Relaxed surfaces of WMo3 (Fm-3m)

Miller indices refer to the conventional cell with roughly a = 6.3 Å. A slab's termination, or an adsorbate's site, needn't be the most stable one. Unless it was free, the lattice is the bulk crystal's, which may come from another functional.

A (110) slab (21 Mo and 7 W atoms), relaxed in r2SCAN:
28
Lattice="4.4623 0 0 0 6.3106 0 0 0 28.1268" pbc="T T F"
Mo 2.231 1.566 7.446
Mo 2.231 4.745 7.446
W 0 0 7.48
Mo 0 3.155 7.46
Mo 2.231 0 9.589
Mo 0 1.575 9.597
W 2.231 3.155 9.585
Mo 0 4.735 9.597
W 0 0 11.834
Mo 2.231 1.579 11.832
Mo 0 3.155 11.83
Mo 2.231 4.732 11.832
Mo 2.231 0 14.063
Mo 0 1.577 14.063
W 2.231 3.155 14.063
Mo 0 4.734 14.063
W 0 0 16.292
Mo 2.231 1.579 16.295
Mo 0 3.155 16.296
Mo 2.231 4.732 16.295
Mo 2.231 0 18.538
Mo 0 1.575 18.53
W 2.231 3.155 18.542
Mo 0 4.735 18.53
W 0 0 20.647
Mo 2.231 1.566 20.681
Mo 0 3.155 20.667
Mo 2.231 4.745 20.681

A (111) slab (12 Mo and 4 W atoms), relaxed in r2SCAN with the first 6 atoms held:
16
Lattice="4.4623 0 0 -2.2311 3.8644 0 0 0 28.4029" pbc="T T F"
Mo 0 0 11.924
W 0 2.576 12.835
Mo 2.231 1.288 13.746
Mo 0 0 14.657
Mo 0 2.576 15.568
W 2.231 1.288 16.479
Mo 0 2.576 7.642
Mo 2.231 1.288 8.351
W 0 0 9.066
Mo 0 2.576 10.094
Mo 2.231 1.288 10.979
Mo 0 0 17.421
Mo 0 2.576 18.315
Mo 2.231 1.288 19.321
W 0 0 20.038
Mo 0 2.576 20.77

A (211) slab (24 Mo and 8 W atoms), relaxed in r2SCAN:
32
Lattice="4.4623 0 0 0 10.9303 0 0 0 23.757" pbc="T T F"
Mo 0 2.746 7.541
W 0 0.069 7.577
Mo 0 5.53 7.579
Mo 0 8.274 7.552
Mo 2.231 1.852 8.634
Mo 2.231 4.59 8.649
W 2.231 7.323 8.65
Mo 2.231 10.059 8.651
W 0 3.597 9.935
Mo 0 6.338 9.939
Mo 0 9.056 9.935
Mo 0 0.873 9.951
Mo 2.231 2.729 11.208
Mo 2.231 5.455 11.193
Mo 2.231 8.19 11.202
W 2.231 10.921 11.203
Mo 0 4.558 12.549
Mo 0 1.832 12.565
W 0 7.297 12.554
Mo 0 10.028 12.555
Mo 2.231 0.949 13.818
W 2.231 3.69 13.822
Mo 2.231 6.413 13.806
Mo 2.231 9.161 13.822
Mo 0 2.697 15.108
Mo 0 5.435 15.123
Mo 0 8.158 15.106
W 0 10.895 15.107
Mo 2.231 1.757 16.178
Mo 2.231 4.541 16.216
W 2.231 7.218 16.18
Mo 2.231 9.943 16.205

A (331) slab (48 Mo and 16 W atoms), relaxed in r2SCAN:
64
Lattice="4.4623 0 0 0 19.4506 0 0 0 26.322" pbc="T T F"
Mo 0 2.94 7.592
Mo 2.231 1.503 7.879
Mo 0 11.162 7.93
W 2.231 9.726 8.255
W 0 19.41 8.251
Mo 2.231 17.941 8.541
Mo 0 8.156 8.576
Mo 2.231 6.665 8.873
Mo 0 16.349 8.941
Mo 0 5.082 9.183
Mo 2.231 14.848 9.25
W 2.231 3.613 9.472
W 0 13.287 9.569
Mo 0 2.034 9.9
Mo 2.231 11.805 9.87
Mo 0 10.239 10.236
Mo 2.231 0.518 10.279
Mo 2.231 8.723 10.623
Mo 0 18.416 10.648
W 0 7.17 10.972
W 2.231 16.897 10.989
Mo 2.231 5.648 11.311
Mo 0 15.357 11.345
Mo 0 4.11 11.672
Mo 2.231 13.85 11.686
Mo 2.231 2.587 12.058
Mo 0 12.303 12.061
W 2.231 10.772 12.421
W 0 1.037 12.473
Mo 0 9.214 12.805
Mo 2.231 18.954 12.818
Mo 2.231 7.69 13.163
Mo 0 17.391 13.16
Mo 0 6.127 13.504
Mo 2.231 15.867 13.517
W 2.231 4.593 13.849
W 0 14.309 13.901
Mo 0 3.043 14.264
Mo 2.231 12.778 14.261
Mo 0 11.231 14.636
Mo 2.231 1.52 14.65
Mo 2.231 9.724 14.977
Mo 0 19.433 15.011
W 0 8.184 15.333
W 2.231 17.911 15.35
Mo 2.231 6.665 15.674
Mo 0 16.358 15.7
Mo 0 5.112 16.043
Mo 2.231 14.842 16.086
Mo 2.231 3.597 16.422
Mo 0 13.276 16.452
W 0 2.017 16.85
W 2.231 11.794 16.753
Mo 2.231 0.549 17.139
Mo 0 10.233 17.072
Mo 2.231 8.732 17.381
Mo 0 18.416 17.449
Mo 2.231 16.925 17.746
Mo 0 7.14 17.781
W 2.231 5.671 18.071
W 0 15.355 18.067
Mo 0 4.127 18.443
Mo 2.231 13.919 18.392
Mo 2.231 2.691 18.73

A (311) slab (42 Mo and 14 W atoms), relaxed in r2SCAN:
56
Lattice="4.4623 0 0 0 14.7997 0 0 0 28.059" pbc="T T F"
Mo 0 1.395 7.617
Mo 2.231 5.919 8.011
Mo 0 13.541 8.007
W 2.231 3.437 8.456
W 0 10.872 8.496
Mo 2.231 0.722 8.793
Mo 0 8.198 8.922
Mo 0 5.393 9.231
Mo 2.231 12.844 9.222
Mo 0 2.705 9.735
Mo 2.231 10.122 9.719
W 2.231 7.383 10.153
W 0 14.759 10.235
Mo 2.231 4.681 10.741
Mo 0 12.072 10.691
Mo 2.231 2.001 11.198
Mo 0 9.37 11.159
Mo 0 6.72 11.648
Mo 2.231 14.116 11.649
W 0 4.05 12.135
W 2.231 11.42 12.115
Mo 0 1.356 12.619
Mo 2.231 8.742 12.605
Mo 2.231 6.066 13.076
Mo 0 13.455 13.106
Mo 2.231 3.365 13.581
Mo 0 10.762 13.561
W 2.231 0.673 14.03
W 0 8.073 14.03
Mo 0 5.383 14.498
Mo 2.231 12.78 14.478
Mo 0 2.69 14.953
Mo 2.231 10.079 14.983
Mo 0 14.79 15.441
Mo 2.231 7.403 15.454
W 2.231 4.725 15.944
W 0 12.095 15.924
Mo 2.231 2.029 16.41
Mo 0 9.425 16.411
Mo 0 6.775 16.9
Mo 2.231 14.144 16.862
Mo 2.231 11.464 17.318
Mo 0 4.073 17.368
W 0 1.386 17.824
W 2.231 8.762 17.906
Mo 2.231 6.023 18.34
Mo 0 13.44 18.324
Mo 2.231 3.301 18.837
Mo 0 10.752 18.828
Mo 0 7.947 19.137
Mo 2.231 0.623 19.266
W 0 5.273 19.563
W 2.231 12.708 19.603
Mo 2.231 10.226 20.048
Mo 0 2.604 20.052
Mo 0 14.751 20.442

A (221) slab (30 Mo and 10 W atoms), relaxed in r2SCAN:
40
Lattice="4.4623 0 0 0 13.3868 0 0 0 25.2577" pbc="T T F"
Mo 2.231 1.37 7.597
Mo 2.231 6.574 8.131
W 0 13.369 8.089
Mo 0 5.168 8.536
Mo 2.231 11.851 8.568
W 2.231 3.645 9
Mo 0 10.416 9.028
Mo 0 2.244 9.437
Mo 2.231 8.898 9.486
W 0 7.473 9.904
Mo 2.231 0.719 9.994
Mo 2.231 5.939 10.493
Mo 0 12.669 10.545
Mo 0 4.495 11.011
W 2.231 11.156 11.067
Mo 0 9.686 11.55
Mo 2.231 2.97 11.562
Mo 2.231 8.174 12.045
W 0 1.506 12.092
Mo 0 6.703 12.58
Mo 2.231 13.377 12.678
W 2.231 5.188 13.166
Mo 0 11.906 13.213
Mo 0 3.723 13.695
Mo 2.231 10.394 13.708
Mo 2.231 2.199 14.246
W 0 8.924 14.191
Mo 2.231 7.411 14.713
Mo 0 0.755 14.765
Mo 0 5.975 15.264
W 2.231 12.607 15.353
Mo 2.231 4.45 15.821
Mo 0 11.183 15.772
Mo 2.231 9.665 16.23
W 0 3.049 16.257
Mo 2.231 1.525 16.721
Mo 0 8.229 16.69
Mo 0 0.12 17.127
W 2.231 6.712 17.169
Mo 0 5.323 17.661

A (210) slab (48 Mo and 16 W atoms), relaxed in r2SCAN:
64
Lattice="6.3106 0 0 0 14.111 0 0 0 26.0288" pbc="T T F"
Mo 1.572 1.961 7.578
Mo 4.738 1.961 7.578
W 0 0.024 8.195
Mo 3.155 0.054 8.154
Mo 0 6.954 8.242
W 3.155 6.952 8.263
Mo 1.579 5.014 8.787
Mo 4.731 5.014 8.787
Mo 1.575 12.014 8.875
Mo 4.735 12.014 8.875
Mo 0 2.822 9.452
W 3.155 2.818 9.464
W 0 9.922 9.513
Mo 3.155 9.896 9.494
Mo 1.576 0.688 10.245
Mo 4.735 0.688 10.245
Mo 1.579 7.783 10.152
Mo 4.732 7.783 10.152
W 0 5.626 10.885
Mo 3.155 5.625 10.89
Mo 0 12.68 10.91
W 3.155 12.675 10.905
Mo 1.577 3.515 11.591
Mo 4.733 3.515 11.591
Mo 1.573 10.561 11.6
Mo 4.737 10.561 11.6
W 0 1.402 12.336
Mo 3.155 1.397 12.328
Mo 0 8.46 12.3
W 3.155 8.463 12.297
Mo 1.576 6.36 12.992
Mo 4.735 6.36 12.992
Mo 1.579 13.396 13.036
Mo 4.731 13.396 13.036
Mo 0 4.247 13.701
W 3.155 4.242 13.692
W 0 11.292 13.732
Mo 3.155 11.295 13.729
Mo 1.578 2.13 14.438
Mo 4.733 2.13 14.438
Mo 1.582 9.194 14.429
Mo 4.729 9.194 14.429
Mo 0 0.019 15.139
W 3.155 0.019 15.144
W 0 7.08 15.124
Mo 3.155 7.076 15.119
Mo 1.58 4.956 15.784
Mo 4.731 4.956 15.784
Mo 1.577 11.972 15.877
Mo 4.734 11.972 15.877
W 3.155 9.834 16.516
Mo 0 9.86 16.535
W 0 2.827 16.565
Mo 3.155 2.822 16.577
Mo 1.576 0.631 17.241
Mo 4.735 0.631 17.241
Mo 1.58 7.741 17.154
Mo 4.731 7.741 17.154
W 3.155 5.62 17.834
W 0 12.803 17.766
Mo 3.155 12.801 17.786
Mo 0 5.59 17.875
Mo 1.583 3.684 18.451
Mo 4.728 3.684 18.451
